Relaxed structures from a DFT study of interstitial H in amorphous In-Ga-Zn oxide (In:Ga:Zn = 10:1:1)

They can include metastable forms and reference structures, such as a clean host or a free molecule. Learned potentials proposed many of the starting structures, and made any amorphous part.

A periodic cell (Ga6HIn60O105Zn6, charge +1), relaxed in r2SCAN:
178
Lattice="13.4252 0 0 0 13.4252 0 0 0 13.4252" pbc="T T T"
O 6.369 10.506 0.061
In 10.387 3.307 0.178
O 11.459 12.462 0.153
O 5.892 0.289 0.305
O 12.336 4.042 0.287
In 0.386 2.529 0.493
O 0.832 6.466 0.503
O 1.859 0.427 0.688
O 9.883 1.407 0.777
In 9.036 6.07 0.83
O 3.265 9.336 0.897
In 2.705 7.24 0.991
O 11.035 6.913 1.107
In 7.134 12.281 1.24
In 3.911 13.227 1.18
In 6.159 2.205 1.305
O 0.963 11.053 1.413
O 3.784 5.516 1.557
In 12.845 5.539 1.633
O 4.131 1.924 1.671
In 5.814 5.966 1.695
In 12.342 10.618 1.674
O 10.389 9.76 1.767
In 11.13 0.267 1.945
In 2.991 3.632 1.873
O 9.592 4.273 1.938
In 5.363 9.81 1.976
O 12.935 1.424 2.084
O 0.941 3.822 2.202
O 5.355 11.978 2.356
O 6.08 4.051 2.477
In 0.904 13.152 2.527
O 7.827 6.281 2.616
O 8.685 12.403 2.581
O 5.411 7.75 2.657
O 7.495 1.869 2.824
O 7.327 9.632 2.821
In 2.228 10.047 2.794
O 2.774 12.225 2.865
O 12.382 12.309 2.943
H 10.979 3.934 3.015
O 2.197 7.802 2.964
In 11.075 7.959 2.957
O 12.764 9.128 3.126
In 8.066 3.912 3.342
In 9.152 10.479 3.396
O 12.508 6.423 3.483
Ga 7.531 7.899 3.465
O 11.624 3.762 3.746
O 1.668 1.227 3.832
O 4.19 9.886 3.785
O 10.536 0.8 3.939
In 0.146 2.654 3.865
In 8.473 0.561 4.014
O 9.386 8.347 4.088
Zn 5.199 4.116 4.238
O 3.407 3.427 4.263
In 3.874 7.804 4.329
In 0.546 7.946 4.422
In 4.109 12.026 4.438
O 1.612 9.722 4.749
O 4.623 0.681 4.933
Ga 3.087 1.694 4.903
O 4.449 5.804 4.927
O 10.209 11.383 4.918
Zn 10.751 2.518 5.043
O 8.841 2.748 5.037
O 0.657 4.288 5.075
In 11.693 12.814 5.064
O 6.85 4.522 5.232
O 7 7.67 5.22
In 12.291 5.349 5.303
O 0.191 12.45 5.453
In 2.509 5.017 5.576
O 2.203 7.118 5.648
O 12.447 1.607 5.704
O 7.924 13.211 5.82
O 8.045 9.994 6.019
O 5.392 11.524 5.969
O 13.019 7.119 6.093
In 6.073 9.58 6.256
O 2.712 12.231 6.289
Ga 7.804 3.43 6.42
In 5.921 6.255 6.402
O 10.463 6.868 6.447
O 4.587 8.139 6.384
In 8.846 8.126 6.391
In 1.04 10.737 6.4
In 6.029 0.295 6.466
O 2.179 1.898 6.521
O 11.162 4.077 6.518
In 9.082 11.605 6.689
In 1.038 0.218 6.924
O 12.719 9.697 6.975
O 6.726 2.179 7.248
Ga 11.857 8.095 7.225
In 2.742 7.857 7.545
O 10.899 12.443 7.451
In 12.25 2.615 7.561
O 8.584 4.551 7.633
O 2.756 5.104 7.677
In 3.951 11.358 7.763
O 0.2 4.115 7.943
O 7.152 7.451 7.853
In 10.471 5.47 8.014
O 10.207 9.122 7.952
O 2.37 9.874 7.977
O 5.708 4.927 8.179
Zn 12.067 11.055 8.179
O 0.451 12.043 8.186
In 1.983 3.069 8.301
O 5.702 10.147 8.338
O 5.284 13.019 8.259
O 0.343 1.527 8.729
O 8.407 11.931 8.675
O 12.181 7.022 8.767
O 10.833 1.725 8.886
O 3.795 2.329 8.9
In 5.885 2.868 9.056
In 0.486 5.71 9.097
In 7.574 5.711 9.092
Zn 6.572 11.789 9.149
O 4.152 7.38 9.175
In 9.896 13.254 9.167
In 3.99 5.291 9.435
O 1.488 7.523 9.359
In 6.007 8.456 9.544
O 11.047 4.301 9.679
O 9.435 6.57 9.662
O 3.205 11.97 9.679
In 4.045 0.426 9.835
In 1.344 11.062 9.791
In 9.746 8.724 9.928
O 12.67 10.261 9.983
In 9.548 2.895 10.243
O 7.643 3.784 10.161
O 2.099 4.494 10.287
O 5.832 1.296 10.394
In 12.454 1.413 10.437
In 13.139 8.252 10.518
O 7.745 9.049 10.643
O 8.791 0.891 10.718
O 6.449 6.514 10.695
O 11.37 12.987 10.704
O 4.803 4.016 10.915
In 3.096 8.142 10.865
In 11.006 5.805 11.135
O 13.199 6.061 11.116
O 6.319 11.87 11.099
O 4.774 9.343 11.184
O 11.183 7.888 11.331
O 1.535 9.432 11.323
O 2.965 1.109 11.464
Zn 3.189 3.02 11.502
O 10.018 10.301 11.586
O 10.912 2.262 11.744
In 12.067 11.309 11.816
O 0.855 12.042 11.756
In 6.98 0.655 11.904
In 6.594 4.408 11.913
In 7.999 10.723 11.937
Zn 7.45 7.422 12.019
O 0.201 1.473 12.105
Ga 5.048 10.91 12.114
In 1.426 5.358 12.239
Ga 1.585 0.251 12.284
O 3.039 6.727 12.324
In 10.126 0.284 12.43
O 9.646 4.94 12.472
O 7.096 2.655 12.922
O 3.652 11.808 12.911
O 8.338 12.6 12.881
O 2.155 3.573 13.134
O 12.502 9.736 13.138
In 1.914 10.583 13.06
In 10.625 8.756 13.225
O 8.71 7.952 13.275
O 6.932 5.824 13.378

A periodic cell (Ga6HIn60O105Zn6, charge +1), relaxed in HSE06:
178
Lattice="13.4252 0 0 0 13.4252 0 0 0 13.4252" pbc="T T T"
O 6.396 10.481 0.046
O 11.439 12.502 0.135
In 10.394 3.336 0.188
O 5.885 0.303 0.29
O 12.327 4.068 0.331
In 0.362 2.569 0.445
O 0.953 6.465 0.545
O 1.907 0.41 0.673
O 9.906 1.44 0.772
In 9.048 6.083 0.836
O 3.139 9.369 0.886
O 11.057 6.934 1.112
In 2.859 7.245 1.058
In 7.102 12.275 1.18
In 3.926 13.188 1.172
In 6.154 2.206 1.31
O 0.95 11.103 1.418
O 3.833 5.409 1.473
In 12.908 5.589 1.603
O 4.144 1.902 1.689
In 5.835 5.973 1.691
In 12.353 10.641 1.691
In 2.99 3.589 1.766
O 10.41 9.775 1.778
In 11.187 0.315 1.906
O 9.57 4.297 1.948
O 12.978 1.438 2.039
In 5.393 9.786 2.008
O 0.974 3.803 2.174
O 5.006 7.74 2.316
O 5.352 11.921 2.292
O 6.131 4.059 2.482
In 0.937 13.163 2.486
O 7.797 6.346 2.603
O 8.595 12.346 2.558
O 7.489 1.839 2.819
In 2.211 10.038 2.774
In 11.141 7.969 2.943
O 7.316 9.518 2.906
O 2.782 12.216 2.874
O 12.399 12.349 2.93
H 11.021 3.946 3.021
O 2.166 7.785 2.995
O 12.8 9.142 3.115
In 8.078 3.853 3.344
In 9.152 10.478 3.362
O 12.532 6.406 3.459
Ga 7.775 7.869 3.596
O 11.647 3.742 3.75
O 1.647 1.211 3.847
In 0.175 2.666 3.827
O 4.184 9.871 3.791
O 10.514 0.8 3.877
In 8.469 0.5 3.962
O 9.511 8.389 4.118
Zn 5.2 4.121 4.217
In 3.834 7.817 4.324
O 3.43 3.409 4.356
In 0.556 7.954 4.429
In 4.033 11.992 4.491
O 1.608 9.732 4.743
Ga 3.067 1.677 4.925
O 4.467 5.843 4.874
O 10.131 11.474 4.88
O 4.58 0.636 4.954
Zn 10.738 2.509 5.027
O 8.839 2.765 5.045
In 11.679 12.834 5.018
O 0.691 4.267 5.072
O 6.845 4.522 5.241
In 12.34 5.321 5.278
O 7.073 7.647 5.271
O 0.126 12.422 5.52
In 2.545 5.02 5.562
O 12.394 1.603 5.701
O 2.199 7.108 5.696
O 7.868 13.231 5.771
O 12.958 7.123 6.032
O 5.361 11.498 5.972
O 8.047 9.989 6.116
In 6.068 9.585 6.266
O 2.675 12.19 6.296
Ga 7.793 3.437 6.429
In 5.931 6.248 6.383
O 4.613 8.123 6.362
In 1.012 10.708 6.41
In 6.002 0.309 6.461
O 2.156 1.819 6.546
O 11.204 4.111 6.526
O 10.417 6.909 6.537
In 8.821 8.161 6.61
In 9.036 11.673 6.668
In 1.006 0.17 6.964
O 12.706 9.67 6.987
O 6.704 2.187 7.25
Ga 11.855 8.071 7.242
O 10.856 12.424 7.473
In 12.256 2.611 7.551
O 2.806 5.013 7.643
In 2.77 7.873 7.556
O 8.59 4.535 7.654
In 3.93 11.349 7.766
O 7.145 7.451 7.9
O 0.212 4.093 7.997
In 10.471 5.454 8.022
O 2.368 9.863 7.963
O 10.228 9.141 8.053
O 5.731 4.939 8.166
Zn 12.029 11.026 8.183
O 0.433 12.004 8.207
O 5.246 13.017 8.233
In 1.993 3.047 8.253
O 5.68 10.135 8.344
O 8.352 12.042 8.631
O 0.313 1.507 8.725
O 12.223 7.011 8.778
O 10.832 1.743 8.888
O 3.783 2.335 8.922
In 5.883 2.869 9.062
In 7.582 5.703 9.11
Zn 6.541 11.799 9.143
In 0.499 5.682 9.151
O 4.154 7.375 9.177
In 9.885 13.279 9.165
In 4 5.288 9.397
O 1.507 7.498 9.355
In 6.005 8.457 9.563
O 3.171 11.99 9.648
O 11.043 4.321 9.695
O 9.442 6.57 9.676
In 4.035 0.424 9.82
In 1.33 11.069 9.812
In 9.749 8.709 9.997
O 12.66 10.258 10.012
In 9.559 2.909 10.248
O 7.65 3.784 10.178
O 2.13 4.551 10.294
O 5.834 1.271 10.362
In 12.443 1.403 10.436
In 13.151 8.251 10.481
O 8.795 0.925 10.727
O 6.463 6.512 10.701
O 7.743 9.052 10.658
O 11.346 12.995 10.706
O 4.818 4.019 10.874
In 3.097 8.143 10.869
In 11.027 5.818 11.141
O 6.313 11.852 11.095
O 13.228 6.072 11.15
O 4.772 9.335 11.177
O 11.214 7.889 11.347
O 1.537 9.438 11.3
O 2.945 1.11 11.428
Zn 3.17 3.025 11.431
O 10.004 10.296 11.614
O 10.92 2.279 11.745
In 12.047 11.321 11.82
O 0.849 12.045 11.762
In 6.97 0.69 11.894
In 6.574 4.424 11.909
In 7.994 10.742 11.922
Zn 7.442 7.427 12.044
O 0.191 1.459 12.103
Ga 5.052 10.89 12.117
Ga 1.59 0.254 12.282
In 1.506 5.421 12.253
O 3.105 6.767 12.345
In 10.11 0.315 12.427
O 9.691 4.964 12.493
O 8.322 12.629 12.849
O 7.035 2.667 12.916
O 3.654 11.788 12.895
O 2.132 3.567 13.081
In 1.888 10.585 13.059
In 10.639 8.764 13.236
O 12.481 9.78 13.163
O 8.747 7.936 13.27
O 6.956 5.811 13.38

A periodic cell (Ga6HIn60O105Zn6, charge +1), relaxed in r2SCAN:
178
Lattice="13.4252 0 0 0 13.4252 0 0 0 13.4252" pbc="T T T"
O 6.27 10.327 0.033
O 11.399 12.416 0.123
O 5.785 0.293 0.234
In 10.408 3.258 0.198
O 12.383 3.899 0.332
In 0.457 2.388 0.499
In 9.047 6.059 0.746
O 0.794 6.181 0.707
O 1.728 0.446 0.753
O 9.812 1.372 0.788
O 3.052 9.224 0.818
In 2.611 7.138 1.017
O 10.996 6.89 1.087
In 3.9 13.213 1.166
In 6.139 2.237 1.276
O 0.968 11.077 1.461
In 7.223 12.695 1.47
O 3.842 5.479 1.594
O 4.13 1.912 1.696
In 5.847 5.953 1.741
In 12.386 10.561 1.696
O 9.457 4.256 1.812
O 10.444 9.723 1.764
In 3.003 3.61 1.862
In 12.855 5.162 1.907
In 10.883 0.036 1.956
O 12.643 1.427 2.008
In 5.548 9.858 1.993
O 0.996 3.567 2.291
H 12.224 2.208 2.431
O 5.449 11.987 2.365
O 6.243 3.989 2.546
O 7.215 1.109 2.61
O 7.893 6.316 2.649
O 8.989 12.412 2.608
O 5.541 7.766 2.693
In 2.288 9.985 2.738
In 0.91 13.032 2.669
O 2.844 12.207 2.837
In 11.123 7.889 2.929
O 7.438 9.668 2.896
O 12.349 12.301 2.92
O 2.264 7.725 3.011
O 12.806 9.078 3.138
In 8.178 4.293 3.414
In 9.283 10.456 3.423
O 12.526 6.398 3.531
Ga 7.581 7.932 3.515
O 11.996 3.665 3.685
O 4.245 9.88 3.705
O 1.724 1.163 3.847
O 10.591 0.862 4.024
In 8.524 0.645 4.072
O 9.464 8.328 4.115
In 0.37 2.661 4.215
O 3.49 3.396 4.325
Zn 5.263 4.092 4.261
In 3.939 7.832 4.344
In 0.602 7.91 4.44
In 4.183 12.001 4.409
O 1.683 9.698 4.712
Zn 10.785 2.68 4.807
O 4.692 0.645 4.948
Ga 3.176 1.651 4.926
O 8.78 2.797 4.859
O 4.539 5.821 4.918
O 10.294 11.349 4.975
O 0.832 4.423 5.139
In 11.725 12.828 5.104
O 6.904 4.604 5.253
In 12.373 5.297 5.325
O 7.08 7.666 5.268
O 0.261 12.405 5.281
In 2.671 5.059 5.644
O 2.287 7.145 5.695
O 12.649 1.488 5.846
O 7.985 13.241 5.85
O 8.092 9.995 6.043
O 5.434 11.503 5.972
O 13.084 7.077 6.122
O 2.738 12.229 6.241
In 6.136 9.58 6.345
In 1.068 10.73 6.344
Ga 7.817 3.429 6.386
O 11.127 3.995 6.421
In 5.961 6.29 6.446
In 8.916 8.14 6.409
O 4.637 8.156 6.402
In 6.071 0.247 6.493
O 2.165 1.905 6.48
O 10.509 6.846 6.456
In 9.111 11.616 6.698
In 0.977 0.229 6.835
O 12.746 9.672 6.942
O 6.727 2.189 7.198
Ga 11.91 8.06 7.226
O 10.916 12.457 7.462
In 12.182 2.58 7.596
O 8.583 4.548 7.604
In 2.765 7.887 7.58
O 2.741 5.056 7.739
In 3.943 11.38 7.753
O 0.139 4.1 7.913
O 7.154 7.474 7.904
In 10.471 5.435 7.987
O 10.24 9.116 7.979
O 2.365 9.894 7.966
Zn 12.05 11.016 8.14
O 0.433 12.036 8.09
O 5.704 4.927 8.191
In 1.933 3.032 8.304
O 5.294 13 8.277
O 5.68 10.151 8.381
O 8.382 11.937 8.661
O 0.321 1.52 8.753
O 12.196 6.995 8.773
O 10.778 1.706 8.908
O 3.773 2.319 8.895
In 5.878 2.863 9.03
In 0.501 5.668 9.102
In 7.576 5.708 9.104
O 4.14 7.347 9.207
Zn 6.566 11.766 9.221
In 9.87 13.236 9.187
O 1.483 7.492 9.341
In 3.963 5.257 9.468
O 11.029 4.273 9.642
O 9.439 6.568 9.639
In 5.968 8.456 9.59
O 3.146 12.012 9.641
In 1.307 11.072 9.747
In 4.033 0.431 9.842
In 9.701 8.74 9.951
O 12.637 10.27 9.951
O 7.635 3.777 10.148
O 5.848 1.281 10.345
In 9.532 2.885 10.295
O 2.047 4.43 10.312
In 12.445 1.372 10.45
In 13.122 8.246 10.467
O 6.443 6.479 10.728
O 7.706 9.06 10.679
O 11.345 12.963 10.703
O 8.761 0.858 10.756
O 4.784 3.99 10.927
In 3.038 8.09 10.899
In 11 5.805 11.092
O 13.172 6.042 11.115
O 4.683 9.334 11.163
O 6.289 11.835 11.16
O 11.175 7.896 11.312
O 1.478 9.414 11.254
Zn 3.167 2.99 11.52
O 3.023 1.057 11.551
O 9.974 10.287 11.644
O 0.825 12.014 11.747
O 10.913 2.221 11.754
In 12.023 11.279 11.809
In 6.919 0.593 11.897
In 6.582 4.408 11.908
Zn 7.405 7.445 12.04
O 0.25 1.44 12.063
In 7.949 10.669 12.118
Ga 4.984 10.867 12.159
Ga 1.601 0.188 12.302
In 1.295 5.269 12.304
O 2.887 6.667 12.342
In 10.075 0.259 12.433
O 9.675 4.878 12.413
O 7.067 2.646 12.899
O 3.562 11.758 12.95
In 1.794 10.509 13.045
O 8.275 12.593 12.992
O 12.557 9.722 13.132
O 2.168 3.529 13.162
In 10.657 8.714 13.235
O 8.695 7.971 13.264
O 6.924 5.811 13.405

A periodic cell (Ga6HIn60O105Zn6, charge +1), relaxed in HSE06:
178
Lattice="13.4252 0 0 0 13.4252 0 0 0 13.4252" pbc="T T T"
O 6.282 10.261 0.028
O 11.377 12.458 0.088
O 5.786 0.315 0.229
In 10.416 3.28 0.214
O 12.387 3.875 0.379
In 0.44 2.366 0.452
O 1.763 0.462 0.718
O 0.851 6.105 0.737
In 9.044 6.076 0.736
O 9.833 1.395 0.784
O 2.918 9.199 0.799
In 2.632 7.126 1.037
O 10.962 6.94 1.064
In 3.936 13.181 1.163
In 6.136 2.256 1.278
O 3.86 5.444 1.534
O 0.977 11.116 1.457
In 7.234 12.731 1.454
O 4.138 1.917 1.692
In 3.006 3.6 1.683
In 12.421 10.556 1.708
O 9.434 4.284 1.809
In 5.851 5.983 1.75
O 10.48 9.756 1.761
In 10.894 0.03 1.926
O 12.677 1.384 1.962
In 12.957 5.074 1.957
In 5.621 9.843 2.043
O 1.053 3.489 2.274
O 5.498 11.955 2.313
H 12.299 2.155 2.429
O 6.247 4.007 2.544
O 7.232 1.134 2.591
O 5.342 7.783 2.562
O 8.991 12.418 2.578
In 0.937 13.066 2.587
O 7.873 6.337 2.668
In 2.288 9.982 2.72
O 2.866 12.225 2.82
In 11.185 7.873 2.894
O 12.375 12.31 2.909
O 2.263 7.711 3.029
O 7.475 9.597 2.973
O 12.852 9.047 3.092
In 8.171 4.295 3.412
In 9.319 10.469 3.385
O 12.547 6.359 3.501
Ga 7.812 7.909 3.624
O 12.063 3.624 3.676
O 4.227 9.9 3.704
O 1.709 1.117 3.897
In 8.536 0.66 4.043
O 10.592 0.854 3.98
O 9.59 8.358 4.115
In 0.42 2.648 4.248
Zn 5.258 4.076 4.254
In 3.951 7.833 4.315
In 0.626 7.913 4.434
O 3.527 3.361 4.515
In 4.096 11.973 4.466
O 1.641 9.73 4.686
Zn 10.834 2.658 4.812
O 8.815 2.813 4.856
O 4.564 5.837 4.892
O 4.659 0.595 4.98
Ga 3.159 1.614 4.99
O 10.239 11.396 4.96
O 0.874 4.422 5.132
In 11.705 12.822 5.051
O 6.917 4.591 5.246
In 12.423 5.28 5.305
O 7.17 7.639 5.313
O 0.188 12.399 5.387
In 2.712 5.067 5.646
O 2.302 7.15 5.715
O 12.584 1.537 5.845
O 7.951 13.258 5.794
O 5.415 11.49 5.973
O 13.046 7.088 6.062
O 8.088 9.988 6.146
O 2.708 12.182 6.237
Ga 7.827 3.428 6.383
O 11.157 4.05 6.422
In 5.987 6.284 6.42
O 4.674 8.144 6.369
In 6.126 9.597 6.353
In 1.043 10.714 6.357
In 6.066 0.245 6.489
O 2.116 1.827 6.529
O 10.47 6.906 6.53
In 8.878 8.168 6.631
In 9.072 11.669 6.684
In 0.891 0.212 6.902
O 12.729 9.662 6.956
O 6.732 2.19 7.198
Ga 11.914 8.05 7.223
O 10.869 12.441 7.492
In 12.166 2.612 7.61
O 8.584 4.549 7.609
In 2.795 7.9 7.577
O 2.766 5.011 7.724
In 3.921 11.376 7.752
O 0.15 4.098 7.94
O 7.15 7.47 7.939
In 10.462 5.441 7.987
O 2.363 9.883 7.951
O 10.24 9.149 8.083
O 0.415 12.008 8.129
O 5.724 4.934 8.174
Zn 12.01 10.994 8.157
In 1.932 3.026 8.281
O 5.263 12.997 8.251
O 5.652 10.142 8.387
O 8.313 12.052 8.615
O 0.276 1.522 8.753
O 12.228 7 8.768
O 10.761 1.725 8.907
O 3.763 2.333 8.91
In 5.883 2.864 9.026
In 0.51 5.664 9.121
In 7.578 5.701 9.119
O 4.14 7.344 9.202
Zn 6.532 11.769 9.228
In 9.843 13.261 9.186
O 1.494 7.481 9.331
In 3.974 5.257 9.431
O 11.014 4.294 9.64
O 9.436 6.573 9.647
In 5.96 8.459 9.603
O 3.116 12.031 9.611
In 4.028 0.431 9.812
In 1.296 11.072 9.764
In 9.692 8.734 10.021
O 12.624 10.271 9.98
O 7.638 3.783 10.159
O 5.849 1.264 10.313
In 9.535 2.901 10.301
O 2.059 4.459 10.3
In 12.418 1.357 10.448
In 13.118 8.251 10.434
O 6.448 6.479 10.732
O 7.69 9.07 10.689
O 11.31 12.967 10.697
O 8.752 0.889 10.769
O 4.794 4.004 10.889
In 3.025 8.084 10.893
In 11.002 5.816 11.091
O 13.173 6.041 11.116
O 4.67 9.313 11.165
O 1.474 9.414 11.231
O 6.275 11.816 11.174
O 11.193 7.897 11.324
Zn 3.154 2.99 11.433
O 3.017 1.056 11.507
O 9.951 10.283 11.675
O 0.831 12.012 11.747
O 10.913 2.239 11.75
In 11.994 11.289 11.811
In 6.9 0.618 11.889
In 6.561 4.432 11.902
O 0.244 1.415 12.036
Zn 7.36 7.471 12.068
In 7.932 10.68 12.129
Ga 4.989 10.829 12.181
Ga 1.615 0.185 12.276
In 1.31 5.295 12.29
O 2.876 6.687 12.345
In 10.054 0.292 12.428
O 9.712 4.891 12.429
O 7.004 2.667 12.888
In 1.766 10.508 13.033
O 3.569 11.726 12.962
O 8.255 12.617 12.976
O 2.138 3.511 13.09
O 12.544 9.761 13.142
In 10.653 8.729 13.243
O 8.699 7.972 13.252
O 6.921 5.813 13.413

A periodic cell (Ga6HIn60O105Zn6, charge +1), relaxed in r2SCAN:
178
Lattice="13.4252 0 0 0 13.4252 0 0 0 13.4252" pbc="T T T"
O 6.973 5.809 0.022
O 6.302 10.323 0.006
O 11.404 12.489 0.087
O 5.781 0.323 0.239
O 12.601 3.936 0.228
In 0.539 2.317 0.575
O 1.849 0.393 0.691
O 9.985 1.512 0.734
O 0.75 6.261 0.713
In 9.058 5.99 0.756
O 3.076 9.225 0.794
In 2.596 7.148 0.993
In 3.912 13.198 1.161
In 6.087 2.259 1.293
O 10.993 6.474 1.39
O 0.967 11.051 1.449
In 7.256 12.742 1.453
H 8.919 2.974 1.559
O 3.855 5.506 1.578
O 10.468 9.607 1.742
In 12.399 10.511 1.727
O 4.115 1.915 1.751
O 9.22 3.881 1.783
In 5.854 5.949 1.754
In 11.089 0.204 1.932
In 3.026 3.643 1.891
In 12.83 5.205 1.921
In 5.608 9.88 1.993
O 12.968 1.284 2.142
O 1.021 3.659 2.283
O 5.495 12.012 2.359
O 7.384 1.219 2.505
O 6.219 4.01 2.595
O 9.027 12.429 2.554
In 0.9 13.037 2.639
O 8.01 6.257 2.681
O 5.651 7.753 2.719
In 2.319 9.98 2.724
O 2.848 12.181 2.819
O 7.499 9.652 2.861
O 12.288 12.225 2.923
O 2.297 7.736 2.994
In 11.149 7.811 2.988
O 12.772 9.082 3.21
In 9.331 10.473 3.366
Ga 7.612 7.92 3.519
In 8.101 4.324 3.551
O 12.696 6.434 3.612
O 11.911 3.832 3.662
O 4.29 9.87 3.676
O 1.727 1.129 3.906
In 0.194 2.547 3.943
In 8.566 0.596 4.038
O 10.616 0.915 3.988
O 9.486 8.346 4.131
O 3.49 3.397 4.322
Zn 5.244 4.092 4.316
In 3.947 7.828 4.339
In 4.164 12.004 4.413
In 0.621 7.907 4.472
Zn 10.748 2.749 4.734
O 1.743 9.667 4.714
O 4.694 0.655 4.916
Ga 3.155 1.661 4.933
O 8.754 2.8 4.885
O 4.525 5.821 4.93
O 10.245 11.395 4.956
In 11.727 12.823 5.066
O 0.83 4.149 5.186
O 0.257 12.34 5.234
O 6.871 4.59 5.341
In 12.49 5.231 5.346
O 7.112 7.629 5.274
In 2.612 5.014 5.604
O 2.292 7.106 5.673
O 12.662 1.413 5.802
O 7.978 13.26 5.828
O 5.441 11.501 5.96
O 8.077 9.996 6.059
O 13.147 7.01 6.212
O 2.746 12.181 6.198
In 1.069 10.7 6.326
Ga 7.816 3.397 6.439
O 11.128 3.977 6.398
O 4.628 8.163 6.396
In 8.938 8.16 6.391
In 6.131 9.579 6.36
In 6.057 0.256 6.462
In 5.928 6.308 6.472
O 10.521 6.859 6.461
O 2.294 1.8 6.58
In 0.989 0.204 6.741
In 9.091 11.627 6.692
O 12.749 9.639 6.922
O 6.722 2.168 7.235
Ga 11.935 8.026 7.236
In 12.198 2.536 7.517
O 10.907 12.436 7.452
In 2.741 7.846 7.575
O 8.596 4.5 7.659
O 2.716 5.062 7.711
In 3.935 11.366 7.736
O 0.097 4.099 7.932
In 10.48 5.415 7.949
O 7.127 7.485 7.925
O 10.244 9.152 7.963
O 2.364 9.866 7.958
O 0.439 12.024 8.043
Zn 12.05 10.999 8.111
O 5.701 4.939 8.211
O 5.267 13.012 8.242
In 1.91 3.032 8.273
O 5.673 10.158 8.391
O 0.32 1.513 8.722
O 8.369 11.952 8.664
O 10.761 1.712 8.827
O 12.166 7.005 8.819
O 3.767 2.407 8.94
In 5.875 2.886 9.049
In 0.473 5.66 9.13
In 7.569 5.72 9.114
O 4.131 7.324 9.207
Zn 6.543 11.805 9.197
In 9.881 13.242 9.163
O 1.466 7.485 9.338
In 3.915 5.226 9.455
O 11.006 4.306 9.636
O 9.423 6.602 9.618
In 5.952 8.455 9.601
O 3.138 12.023 9.61
In 1.312 11.061 9.709
In 4.008 0.462 9.781
In 9.681 8.773 9.91
O 12.642 10.288 9.945
In 9.522 2.88 10.173
O 7.628 3.794 10.174
O 5.843 1.269 10.315
O 2 4.43 10.319
In 12.496 1.379 10.413
In 13.122 8.268 10.484
O 8.76 0.886 10.734
O 7.706 9.069 10.702
O 11.362 12.993 10.668
O 6.475 6.49 10.774
O 4.77 4.019 10.944
In 3.019 8.055 10.901
In 10.98 5.877 11.029
O 13.144 6.076 11.139
O 6.264 11.85 11.14
O 4.671 9.307 11.163
O 11.145 7.96 11.307
O 1.481 9.414 11.253
O 3.002 1.082 11.478
Zn 3.145 3.013 11.51
O 10.942 2.235 11.621
O 9.947 10.374 11.623
O 0.847 12.012 11.719
In 12.088 11.358 11.799
In 6.905 0.666 11.896
In 6.554 4.451 11.914
Zn 7.458 7.483 12.05
In 7.922 10.774 12.046
O 0.226 1.409 12.099
Ga 4.988 10.842 12.145
Ga 1.623 0.193 12.264
O 2.842 6.63 12.334
In 10.085 0.297 12.403
In 1.213 5.232 12.364
O 9.765 4.913 12.454
O 7.023 2.689 12.921
O 3.589 11.749 12.927
In 1.828 10.522 13.034
O 8.27 12.681 12.963
In 10.582 8.895 13.146
O 12.521 9.76 13.121
O 2.194 3.52 13.182
O 8.792 7.888 13.285
In 10.695 3.303 13.418
